Relaxed point defects in Ca4ZrN4 (P-1)

Each is one defect in a periodic cell, named by the atoms that it adds and removes. Nearby atoms may have rearranged, and its site needn't be the most stable one. Unless it was free, the lattice is the bulk crystal's, which may come from another functional.

One N vacancy (Ca32N31Zr8, net moment 1 μB), relaxed in r2SCAN:
71
Lattice="1.6268 -11.3877 -0.0309 5.3072 5.4123 8.7793 -3.6777 -17.3561 8.7134" pbc="T T T"
Ca 0.911 -9.91 1.685
Zr 0.746 -1.664 2.051
N 1.637 -11.573 3.323
N -0.309 -8.578 3.302
N 1.919 -2.88 3.315
Ca -0.223 -4.399 3.534
Ca -0.429 -13.004 3.648
Ca 2.02 1.287 3.565
Ca 1.815 -7.32 3.724
Ca 0.61 -10.087 5.039
Ca 2.844 -4.344 5.026
Ca 0.407 -18.663 5.162
Ca 2.63 -12.944 5.2
N -1.496 -11.478 5.333
N 0.486 -14.52 5.364
N 2.759 -8.784 5.428
N 0.803 -5.773 5.388
N 3.049 -0.098 5.395
Zr -0.554 -21.395 6.649
Zr 1.685 -15.679 6.661
Zr 3.94 -10.009 6.682
Ca -0.734 -13.156 6.875
N -2.725 -14.517 6.976
N -0.476 -8.819 7.008
Ca 1.526 -7.432 7.015
N 1.781 -3.132 7.017
Ca 3.797 -1.774 7.022
N 4.022 2.556 7.023
N -1.479 -22.163 8.334
N 0.747 -16.417 8.344
N 3.066 -10.719 8.392
N 5.263 -5.099 8.371
Ca -1.55 -15.967 8.65
Ca -1.939 -24.441 8.741
Ca 0.777 -10.176 8.654
Ca 2.962 -4.582 8.689
Ca 5.171 1.098 8.715
Ca 0.316 -18.729 8.762
Ca 2.675 -13.016 8.768
Ca 4.778 -7.394 8.803
N -1.981 -18.261 9.096
N 2.471 -6.861 9.114
N 4.744 -1.205 9.127
N -0.722 -25.863 10.431
Ca -0.533 -21.535 10.407
N 1.48 -20.179 10.427
Ca 1.734 -15.867 10.42
N 3.743 -14.505 10.449
Ca 3.942 -10.205 10.487
N 5.973 -8.813 10.472
Zr 1.55 -7.61 10.8
Zr 3.826 -1.953 10.82
Zr -0.687 -13.331 10.855
N 0.197 -23.283 12.065
N 2.427 -17.527 12.075
N 0.427 -14.543 12.056
N 4.723 -11.875 12.109
N 2.728 -8.817 12.065
Ca 0.624 -10.376 12.254
Ca 2.833 -4.668 12.305
Ca 0.388 -18.972 12.432
Ca 2.634 -13.24 12.42
Ca 1.421 -16.016 13.761
Ca 3.662 -10.342 13.758
Ca 3.445 -18.935 13.911
Ca 1.224 -24.621 13.955
N 1.327 -20.468 14.134
N 1.616 -11.761 14.136
N 3.577 -14.765 14.171
Zr 2.504 -21.677 15.403
Ca 2.345 -13.43 15.782
